Relaxed structures from a DFT study of atomic I adsorbed on Co(0001)

They can include metastable forms and reference structures, such as a clean host or a free molecule. Learned potentials proposed many of the starting structures, and made any amorphous part.

A slab (Co64I, net moment 104.1 μB), relaxed in rev-vdW-DF2 with the first 32 atoms held:
65
Lattice="9.913 0 0 -4.9565 8.5849 0 0 0 22.5" pbc="T T F"
Co 0 1.431 6
Co 2.478 1.431 6
Co 4.957 1.431 6
Co 7.435 1.431 6
Co -1.239 3.577 6
Co 1.239 3.577 6
Co 3.717 3.577 6
Co 6.196 3.577 6
Co -2.478 5.723 6
Co 0 5.723 6
Co 2.478 5.723 6
Co 4.957 5.723 6
Co -3.717 7.87 6
Co -1.239 7.87 6
Co 1.239 7.87 6
Co 3.717 7.87 6
Co 1.239 0.715 8.001
Co 3.717 0.715 8.001
Co 6.196 0.715 8.001
Co 8.674 0.715 8.001
Co 0 2.862 8.001
Co 2.478 2.862 8.001
Co 4.957 2.862 8.001
Co 7.435 2.862 8.001
Co -1.239 5.008 8.001
Co 1.239 5.008 8.001
Co 3.717 5.008 8.001
Co 6.196 5.008 8.001
Co -2.478 7.154 8.001
Co 0 7.154 8.001
Co 2.478 7.154 8.001
Co 4.957 7.154 8.001
Co 0.009 1.426 10.034
Co 2.486 1.425 10.034
Co 4.965 1.424 10.038
Co 7.444 1.425 10.037
Co -1.23 3.572 10.037
Co 1.248 3.578 10.039
Co 3.726 3.57 10.037
Co 6.204 3.572 10.039
Co -2.469 5.72 10.038
Co 4.967 5.719 10.037
Co -3.708 7.866 10.034
Co -1.226 7.862 10.041
Co 3.721 7.861 10.04
Co 0.014 5.721 10.056
Co 2.482 5.721 10.056
Co 1.248 7.858 10.056
Co 1.244 0.713 11.978
Co 3.716 0.722 11.975
Co 6.201 0.733 11.976
Co 8.685 0.721 11.974
Co 0.001 2.849 11.974
Co 2.49 2.848 11.974
Co 4.965 2.859 11.979
Co 7.44 2.858 11.977
Co -1.252 4.995 11.976
Co 1.246 4.97 12.015
Co 3.743 4.993 11.976
Co 6.202 5.002 11.979
Co -2.484 7.152 11.975
Co -0.025 7.169 12.014
Co 2.515 7.168 12.015
Co 4.974 7.15 11.974
I 1.244 6.436 14.181

A slab (Co64I, net moment 104.1 μB), relaxed in rev-vdW-DF2 with the first 32 atoms held:
65
Lattice="9.913 0 0 -4.9565 8.5849 0 0 0 22.5" pbc="T T F"
Co 0 1.431 6
Co 2.478 1.431 6
Co 4.957 1.431 6
Co 7.435 1.431 6
Co -1.239 3.577 6
Co 1.239 3.577 6
Co 3.717 3.577 6
Co 6.196 3.577 6
Co -2.478 5.723 6
Co 0 5.723 6
Co 2.478 5.723 6
Co 4.957 5.723 6
Co -3.717 7.87 6
Co -1.239 7.87 6
Co 1.239 7.87 6
Co 3.717 7.87 6
Co 1.239 0.715 8.001
Co 3.717 0.715 8.001
Co 6.196 0.715 8.001
Co 8.674 0.715 8.001
Co 0 2.862 8.001
Co 2.478 2.862 8.001
Co 4.957 2.862 8.001
Co 7.435 2.862 8.001
Co -1.239 5.008 8.001
Co 1.239 5.008 8.001
Co 3.717 5.008 8.001
Co 6.196 5.008 8.001
Co -2.478 7.154 8.001
Co 0 7.154 8.001
Co 2.478 7.154 8.001
Co 4.957 7.154 8.001
Co 2.478 1.427 10.038
Co 4.956 1.427 10.038
Co 1.234 3.569 10.04
Co 3.717 3.573 10.035
Co 6.201 3.569 10.04
Co -2.479 5.717 10.038
Co 0 5.717 10.038
Co 2.479 5.718 10.035
Co 4.956 5.718 10.034
Co -3.718 7.864 10.037
Co -1.239 7.864 10.039
Co 1.24 7.864 10.037
Co 3.717 7.87 10.04
Co -0.005 1.428 10.056
Co 7.44 1.429 10.056
Co -1.239 3.566 10.056
Co 1.258 0.701 11.977
Co 3.717 0.709 11.979
Co 6.176 0.701 11.977
Co 8.674 0.676 12.016
Co 0.031 2.876 12.016
Co 2.49 2.858 11.975
Co 4.945 2.858 11.975
Co 7.404 2.876 12.016
Co -1.239 5.025 11.977
Co 1.245 5.013 11.975
Co 3.717 5.005 11.978
Co 6.189 5.013 11.975
Co 2.473 7.141 11.974
Co 4.962 7.141 11.974
Co -2.477 7.151 11.979
Co -0.001 7.151 11.979
I 8.674 2.143 14.18

A slab (Co64I, net moment 104.1 μB), relaxed in rev-vdW-DF2 with the first 32 atoms held:
65
Lattice="9.913 0 0 -4.9565 8.5849 0 0 0 22.5" pbc="T T F"
Co 0 1.431 6
Co 2.478 1.431 6
Co 4.957 1.431 6
Co 7.435 1.431 6
Co -1.239 3.577 6
Co 1.239 3.577 6
Co 3.717 3.577 6
Co 6.196 3.577 6
Co -2.478 5.723 6
Co 0 5.723 6
Co 2.478 5.723 6
Co 4.957 5.723 6
Co -3.717 7.87 6
Co -1.239 7.87 6
Co 1.239 7.87 6
Co 3.717 7.87 6
Co 1.239 0.715 8.001
Co 3.717 0.715 8.001
Co 6.196 0.715 8.001
Co 8.674 0.715 8.001
Co 0 2.862 8.001
Co 2.478 2.862 8.001
Co 4.957 2.862 8.001
Co 7.435 2.862 8.001
Co -1.239 5.008 8.001
Co 1.239 5.008 8.001
Co 3.717 5.008 8.001
Co 6.196 5.008 8.001
Co -2.478 7.154 8.001
Co 0 7.154 8.001
Co 2.478 7.154 8.001
Co 4.957 7.154 8.001
Co 0.013 1.423 10.043
Co 4.961 1.423 10.042
Co 7.444 1.428 10.035
Co -1.23 3.572 10.04
Co 1.252 3.57 10.043
Co 3.72 3.569 10.043
Co 6.203 3.572 10.039
Co -2.471 5.72 10.039
Co 0.007 5.717 10.035
Co 2.487 5.719 10.038
Co 4.966 5.718 10.034
Co -3.709 7.872 10.043
Co -1.23 7.87 10.042
Co 1.248 7.864 10.037
Co 3.726 7.865 10.038
Co 2.487 1.426 10.066
Co 1.208 0.693 12.019
Co 3.759 0.691 12.019
Co 6.211 0.709 11.974
Co 8.669 0.71 11.974
Co -0.014 2.87 11.974
Co 2.482 2.899 12.019
Co 4.98 2.868 11.973
Co 7.44 2.857 11.981
Co -1.233 5.006 11.981
Co 1.242 5.015 11.974
Co 3.725 5.013 11.974
Co 6.198 5.006 11.979
Co -2.472 7.131 11.973
Co 0.014 7.144 11.974
Co 4.956 7.144 11.974
Co 2.485 7.151 11.979
I 2.484 1.427 14.184

A slab (Co64I, net moment 104.1 μB), relaxed in rev-vdW-DF2 with the first 32 atoms held:
65
Lattice="9.913 0 0 -4.9565 8.5849 0 0 0 22.5" pbc="T T F"
Co 0 1.431 6
Co 2.478 1.431 6
Co 4.957 1.431 6
Co 7.435 1.431 6
Co -1.239 3.577 6
Co 1.239 3.577 6
Co 3.717 3.577 6
Co 6.196 3.577 6
Co -2.478 5.723 6
Co 0 5.723 6
Co 2.478 5.723 6
Co 4.957 5.723 6
Co -3.717 7.87 6
Co -1.239 7.87 6
Co 1.239 7.87 6
Co 3.717 7.87 6
Co 1.239 0.715 8.001
Co 3.717 0.715 8.001
Co 6.196 0.715 8.001
Co 8.674 0.715 8.001
Co 0 2.862 8.001
Co 2.478 2.862 8.001
Co 4.957 2.862 8.001
Co 7.435 2.862 8.001
Co -1.239 5.008 8.001
Co 1.239 5.008 8.001
Co 3.717 5.008 8.001
Co 6.196 5.008 8.001
Co -2.478 7.154 8.001
Co 0 7.154 8.001
Co 2.478 7.154 8.001
Co 4.957 7.154 8.001
Co 0 1.426 10.038
Co 2.479 1.425 10.035
Co 4.956 1.427 10.039
Co 7.434 1.424 10.035
Co -1.239 3.572 10.038
Co 1.239 3.572 10.037
Co 3.717 3.578 10.042
Co 6.196 3.578 10.043
Co -2.483 5.715 10.043
Co 0 5.72 10.036
Co 2.483 5.715 10.043
Co -3.723 7.861 10.043
Co -1.241 7.864 10.04
Co 1.24 7.864 10.04
Co 3.723 7.861 10.043
Co 4.957 5.718 10.066
Co 1.242 0.721 11.974
Co 3.716 0.713 11.981
Co 6.197 0.713 11.98
Co 8.671 0.721 11.974
Co 4.957 2.837 11.973
Co 0 2.858 11.98
Co 2.471 2.851 11.974
Co 7.442 2.851 11.974
Co -1.229 5.001 11.974
Co 1.229 5.001 11.974
Co 3.681 4.984 12.019
Co 6.233 4.984 12.02
Co 0 7.149 11.981
Co -2.459 7.161 11.974
Co 2.46 7.161 11.974
Co 4.956 7.192 12.019
I 4.957 5.72 14.182
